Relaxed crystal structures

PbAu2O5 (Cmcm), relaxed in r2SCAN+rVV10:
{"group": "Cmcm", "cell": {"a": 10.327, "b": 6.598, "c": 6.45}, "sites": [["Pb", "4c", 0, 0.3534, 0.25], ["Au", "8e", 0.1901, 0, 0], ["O", "4a", 0, 0, 0], ["O", "8e", 0.3803, 0, 0], ["O", "8g", 0.1908, 0.173, 0.25]]}

PbAu2O5 (C2/c), relaxed in r2SCAN+rVV10:
{"group": "C2/c", "cell": {"a": 9.53, "b": 6.468, "c": 6.615, "beta": 83.74}, "sites": [["Pb", "4e", 0, 0.0468, 0.25], ["Au", "8f", 0.1607, 0.5223, 0.1064], ["O", "4e", 0, 0.672, 0.25], ["O", "8f", 0.1413, 0.9202, 0.4807], ["O", "8f", 0.1517, 0.327, 0.3418]]}

PbAu2O5 (P-1), relaxed in r2SCAN+rVV10:
{"group": "P-1", "cell": {"a": 7.356, "b": 6.467, "c": 6.831, "alpha": 63.38, "beta": 81.8, "gamma": 60.18}, "sites": [["Pb", "1a", 0, 0, 0], ["Pb", "1b", 0, 0, 0.5], ["Au", "1c", 0, 0.5, 0], ["Au", "1g", 0, 0.5, 0.5], ["Au", "1d", 0.5, 0, 0], ["Au", "1f", 0.5, 0, 0.5], ["O", "2i", 0.1909, 0.2042, 0.9235], ["O", "2i", 0.1913, 0.1988, 0.4252], ["O", "2i", 0.8616, 0.2798, 0.1552], ["O", "2i", 0.8526, 0.2871, 0.6501], ["O", "2i", 0.5177, 0.1625, 0.1782]]}

PbAu2O5 (C2/m), relaxed in r2SCAN+rVV10:
{"group": "C2/m", "cell": {"a": 12.204, "b": 6.63, "c": 6.916, "beta": 90.2}, "sites": [["Pb", "4i", 0.9495, 0.5, 0.2508], ["Au", "4e", 0.25, 0.25, 0], ["Au", "4f", 0.25, 0.25, 0.5], ["O", "4i", 0.8387, 0.5, 0.5357], ["O", "4i", 0.8388, 0.5, 0.9648], ["O", "8j", 0.8304, 0.2255, 0.2506], ["O", "4i", 0.0245, 0, 0.0762]]}

PbAu2O5 (P1), relaxed in r2SCAN+rVV10:
{"group": "P1", "cell": {"a": 6.735, "b": 6.153, "c": 31.345, "alpha": 89.76, "beta": 91.27, "gamma": 117.34}, "sites": [["Pb", "1a", 0.865, 0.932, 0.1338], ["Pb", "1a", 0.957, 0.9765, 0.0082], ["Pb", "1a", 0.4332, 0.2052, 0.3033], ["Pb", "1a", 0.5096, 0.2503, 0.1754], ["Pb", "1a", 0.9971, 0.4788, 0.4738], ["Pb", "1a", 0.0736, 0.5234, 0.346], ["Pb", "1a", 0.5631, 0.7525, 0.6448], ["Pb", "1a", 0.6376, 0.7968, 0.5165], ["Pb", "1a", 0.1121, 0.0316, 0.8099], ["Pb", "1a", 0.2052, 0.0735, 0.6857], ["Au", "1a", 0.9112, 0.4695, 0.0651], ["Au", "1a", 0.4144, 0.4673, 0.0645], ["Au", "1a", 0.4043, 0.9843, 0.0679], ["Au", "1a", 0.1894, 0.5881, 0.1524], ["Au", "1a", 0.4712, 0.7267, 0.2376], ["Au", "1a", 0.9722, 0.7278, 0.2378], ["Au", "1a", 0.9727, 0.2278, 0.2377], ["Au", "1a", 0.7539, 0.8652, 0.3227], ["Au", "1a", 0.0355, 0.0009, 0.4082], ["Au", "1a", 0.5361, 0.0017, 0.4082], ["Au", "1a", 0.5365, 0.5024, 0.4083], ["Au", "1a", 0.3176, 0.138, 0.4932], ["Au", "1a", 0.5998, 0.2748, 0.5787], ["Au", "1a", 0.1001, 0.2755, 0.5786], ["Au", "1a", 0.1007, 0.7763, 0.579], ["Au", "1a", 0.8824, 0.4118, 0.6639], ["Au", "1a", 0.1618, 0.5464, 0.7494], ["Au", "1a", 0.6651, 0.5533, 0.7505], ["Au", "1a", 0.6601, 0.0495, 0.7483], ["Au", "1a", 0.4428, 0.6999, 0.8338], ["O", "1a", 0.3911, 0.2891, 0.0079], ["O", "1a", 0.5231, 0.1655, 0.0129], ["O", "1a", 0.4546, 0.5865, 0.1256], ["O", "1a", 0.2508, 0.8989, 0.1242], ["O", "1a", 0.6869, 0.1981, 0.1], ["O", "1a", 0.1345, 0.7597, 0.0333], ["O", "1a", 0.0786, 0.2671, 0.0655], ["O", "1a", 0.7468, 0.669, 0.062], ["O", "1a", 1.0193, 0.8507, 0.298], ["O", "1a", 0.9245, 0.6043, 0.1772], ["O", "1a", 0.8045, 0.1718, 0.2918], ["O", "1a", 0.139, 0.2801, 0.183], ["O", "1a", 0.239, 0.4616, 0.272], ["O", "1a", 0.704, 0.9947, 0.203], ["O", "1a", 0.6398, 0.5303, 0.2423], ["O", "1a", 0.3042, 0.9244, 0.2327], ["O", "1a", 0.5828, 0.1232, 0.4685], ["O", "1a", 0.4892, 0.8807, 0.3475], ["O", "1a", 0.3687, 0.445, 0.4624], ["O", "1a", 0.7026, 0.5583, 0.3535], ["O", "1a", 0.8031, 0.7357, 0.4426], ["O", "1a", 0.2688, 0.2683, 0.3737], ["O", "1a", 0.2037, 0.8041, 0.4125], ["O", "1a", 0.8679, 0.198, 0.4035], ["O", "1a", 0.1473, 0.3985, 0.6387], ["O", "1a", 0.0527, 0.1534, 0.5179], ["O", "1a", 0.9339, 0.7202, 0.6333], ["O", "1a", 0.2664, 0.8315, 0.5242], ["O", "1a", 0.3678, 0.0097, 0.6132], ["O", "1a", 0.8332, 0.5422, 0.5444], ["O", "1a", 0.7679, 0.078, 0.5831], ["O", "1a", 0.4319, 0.4713, 0.5737], ["O", "1a", 0.715, 0.7035, 0.8083], ["O", "1a", 0.6192, 0.4262, 0.6896], ["O", "1a", 0.4817, 0.9949, 0.8005], ["O", "1a", 0.8292, 0.1022, 0.6936], ["O", "1a", 0.9361, 0.2659, 0.7821], ["O", "1a", 0.3898, 0.8172, 0.7143], ["O", "1a", 0.3308, 0.3506, 0.7538], ["O", "1a", 0.998, 0.7512, 0.7469], ["O", "1a", 0.178, 0.5753, 0.8715], ["O", "1a", 0.2796, 0.4215, 0.8746], ["O", "1a", 0.2396, 0.5733, 0.9604], ["O", "1a", 0.4377, 0.7008, 0.957], ["O", "1a", 0.1954, 0.9898, 0.9278], ["O", "1a", 0.3903, 0.0733, 0.9194], ["O", "1a", 0.7897, 1.1501, 0.8799], ["O", "1a", 0.8345, 1.1313, 0.9168], ["O", "1a", 0.7598, 0.5765, 0.9035], ["O", "1a", 0.7865, 0.5426, 0.9407]]}

PbAu2O5 (Imma), relaxed in r2SCAN+rVV10:
{"group": "Imma", "cell": {"a": 6.597, "b": 7.437, "c": 10.361}, "sites": [["Pb", "4a", 0, 0, 0], ["Au", "4b", 0, 0, 0.5], ["Au", "4c", 0.25, 0.25, 0.25], ["O", "4e", 0, 0.25, 0.9191], ["O", "16j", 0.2239, 0.0505, 0.3765]]}

PbAu2O5 (P-1), relaxed in r2SCAN+rVV10:
{"group": "P-1", "cell": {"a": 6.827, "b": 6.213, "c": 6.937, "alpha": 88.61, "beta": 66.73, "gamma": 120.25}, "sites": [["Pb", "2i", 0.818, 0.422, 0.3147], ["Au", "1a", 0, 0, 0], ["Au", "1d", 0.5, 0, 0], ["Au", "1e", 0.5, 0.5, 0], ["Au", "1b", 0, 0, 0.5], ["O", "2i", 0.3212, 0.8467, 0.3204], ["O", "2i", 0.3358, 0.0484, 0.4215], ["O", "2i", 0.1613, 0.3354, 0.2773], ["O", "2i", 0.6746, 0.6544, 0.179], ["O", "2i", 0.1696, 0.8055, -0.0198]]}

PbAu2O5 (C2/c), relaxed in r2SCAN+rVV10:
{"group": "I2/a", "cell": {"a": 7.13, "b": 10.071, "c": 5.996, "beta": 83.62}, "sites": [["Pb", "4e", 0.25, 0.62, 0], ["Au", "4a", 0, 0, 0], ["Au", "4d", 0.25, 0.25, 0.25], ["O", "4e", 0.25, 0.9101, 0], ["O", "8f", 0.0169, 0.1592, 0.1953], ["O", "8f", 0.0996, 0.0855, 0.7078]]}

PbAu2O5 (P2/c), relaxed in r2SCAN+rVV10:
{"group": "P2/c", "cell": {"a": 6.221, "b": 13.972, "c": 5.668, "beta": 87.62}, "sites": [["Pb", "2f", 0.5, 0.0858, 0.75], ["Pb", "2f", 0.5, 0.366, 0.75], ["Au", "2a", 0, 0, 0], ["Au", "4g", 0.2335, 0.195, 0.2377], ["Au", "2e", 0, 0.2824, 0.75], ["O", "4g", 0.1618, 0.1212, 0.9559], ["O", "4g", 0.7251, 0.0701, 0.0881], ["O", "4g", 0.2723, 0.2738, 0.5384], ["O", "4g", 0.2109, 0.3052, 0.0127], ["O", "4g", 0.0948, 0.5092, -0.0053]]}

PbAu2O5 (P1), relaxed in r2SCAN+rVV10:
{"group": "P1", "cell": {"a": 6.731, "b": 6.145, "c": 31.724, "alpha": 94.02, "beta": 86.84, "gamma": 117.33}, "sites": [["Pb", "1a", 0.865, 0.932, 0.1338], ["Pb", "1a", 0.9757, 0.9207, 0.0096], ["Pb", "1a", 0.3878, 0.2495, 0.3015], ["Pb", "1a", 0.4967, 0.2622, 0.1747], ["Pb", "1a", 0.9082, 0.5651, 0.4705], ["Pb", "1a", 0.0175, 0.5781, 0.3438], ["Pb", "1a", 0.4299, 0.8813, 0.6399], ["Pb", "1a", 0.5378, 0.8937, 0.5129], ["Pb", "1a", -0.0656, 0.1986, 0.805], ["Pb", "1a", 0.0615, 0.2118, 0.6809], ["Au", "1a", 0.9285, 0.4417, 0.0666], ["Au", "1a", 0.4304, 0.4424, 0.0658], ["Au", "1a", 0.4243, 0.9509, 0.068], ["Au", "1a", 0.1828, 0.5968, 0.152], ["Au", "1a", 0.4428, 0.7554, 0.2369], ["Au", "1a", 0.9431, 0.7558, 0.2369], ["Au", "1a", 0.9441, 0.2567, 0.237], ["Au", "1a", 0.7033, 0.914, 0.3213], ["Au", "1a", -0.0368, 0.071, 0.4059], ["Au", "1a", 0.4637, 0.0718, 0.406], ["Au", "1a", 0.4638, 0.5722, 0.406], ["Au", "1a", 0.2236, 0.2292, 0.4903], ["Au", "1a", 0.484, 0.3873, 0.575], ["Au", "1a", -0.0158, 0.3878, 0.5749], ["Au", "1a", -0.0155, 0.8885, 0.5752], ["Au", "1a", 0.745, 0.5458, 0.6595], ["Au", "1a", 0.0028, 0.702, 0.7442], ["Au", "1a", 0.5035, 0.7067, 0.7453], ["Au", "1a", 0.5033, 0.2055, 0.7432], ["Au", "1a", 0.2673, 0.8851, 0.8279], ["O", "1a", 0.4222, 0.2861, 0.0063], ["O", "1a", 0.5843, 0.0234, 0.0112], ["O", "1a", 0.6133, 0.2593, 0.9981], ["O", "1a", 0.4532, 0.5806, 0.1263], ["O", "1a", 0.246, 0.8985, 0.1225], ["O", "1a", 0.6906, 0.1814, 0.101], ["O", "1a", 0.1616, 0.7157, 0.0342], ["O", "1a", 0.0934, 0.236, 0.0657], ["O", "1a", 0.7661, 0.6452, 0.0647], ["O", "1a", -0.0253, 0.8927, 0.2967], ["O", "1a", 0.9113, 0.6186, 0.1769], ["O", "1a", 0.7619, 0.2132, 0.2907], ["O", "1a", 0.1258, 0.2986, 0.1829], ["O", "1a", 0.2017, 0.499, 0.2711], ["O", "1a", 0.6849, 1.0141, 0.2027], ["O", "1a", 0.6096, 0.559, 0.2413], ["O", "1a", 0.2766, 0.9517, 0.232], ["O", "1a", 0.495, 0.2079, 0.4658], ["O", "1a", 0.4323, 0.9359, 0.3459], ["O", "1a", 0.2823, 0.5285, 0.4598], ["O", "1a", 0.6441, 0.6145, 0.3519], ["O", "1a", 0.7218, 0.8141, 0.4401], ["O", "1a", 0.2052, 0.3294, 0.3718], ["O", "1a", 0.1302, 0.8751, 0.4103], ["O", "1a", 0.7968, 0.2674, 0.4014], ["O", "1a", 0.0161, 0.5257, 0.6345], ["O", "1a", -0.0477, 0.2508, 0.5148], ["O", "1a", 0.8035, 0.8459, 0.6291], ["O", "1a", 0.1647, 0.9304, 0.5211], ["O", "1a", 0.243, 0.1304, 0.6092], ["O", "1a", 0.726, 0.6458, 0.541], ["O", "1a", 0.6508, 0.1912, 0.5795], ["O", "1a", 0.3173, 0.583, 0.5701], ["O", "1a", 0.7691, 0.4313, 0.7768], ["O", "1a", 0.4751, 0.5666, 0.685], ["O", "1a", 0.534, 0.8649, 0.8031], ["O", "1a", 0.6842, 0.2435, 0.689], ["O", "1a", 1.1692, 0.5051, 0.7485], ["O", "1a", 0.2406, 0.9648, 0.7097], ["O", "1a", 0.3186, 0.1694, 0.7957], ["O", "1a", 0.8383, 0.9049, 0.7418], ["O", "1a", -0.0425, 0.636, 0.8798], ["O", "1a", 0.547, 0.6371, 0.8969], ["O", "1a", 0.1423, 0.5924, 0.8639], ["O", "1a", 0.2817, 0.898, 0.941], ["O", "1a", 0.4, 0.0637, 0.9188], ["O", "1a", 0.9985, 0.8606, 0.861], ["O", "1a", 0.5678, 0.633, 0.9343], ["O", "1a", 0.8946, 0.2057, 0.9216], ["O", "1a", 1.0276, 0.3362, 0.9477]]}

PbAu2O4 (P21/m), no spin, relaxed in r2SCAN+rVV10:
{"group": "P2_1/m", "cell": {"a": 6.535, "b": 6.932, "c": 5.631, "beta": 106.4}, "sites": [["Pb", "2e", 0.3561, 0.25, 0.4562], ["Au", "2a", 0, 0, 0], ["Au", "2b", 0.5, 0, 0], ["O", "2e", 0.5647, 0.25, 0.1824], ["O", "2e", 0.0156, 0.25, 0.1772], ["O", "4f", 0.3007, 0.963, 0.2082]]}

PbAu2O5 (Pmn21), relaxed in r2SCAN+rVV10:
{"group": "Pmn2_1", "cell": {"a": 6.692, "b": 9.962, "c": 6.407}, "sites": [["Pb", "2a", 0, 0.1737, 0], ["Pb", "2a", 0, 0.7571, 0.4654], ["Au", "4b", 0.2477, 0.5027, 0.7482], ["Au", "4b", 0.2494, 0.8491, 0.9561], ["O", "2a", 0, 0.2441, 0.372], ["O", "2a", 0, 0.5997, 0.2165], ["O", "2a", 0, 0.6103, 0.7679], ["O", "2a", 0, 0.9447, 0.028], ["O", "4b", 0.2064, 0.388, 0.9983], ["O", "4b", 0.2132, 0.8785, 0.6545], ["O", "4b", 0.2331, 0.1805, 0.7612]]}
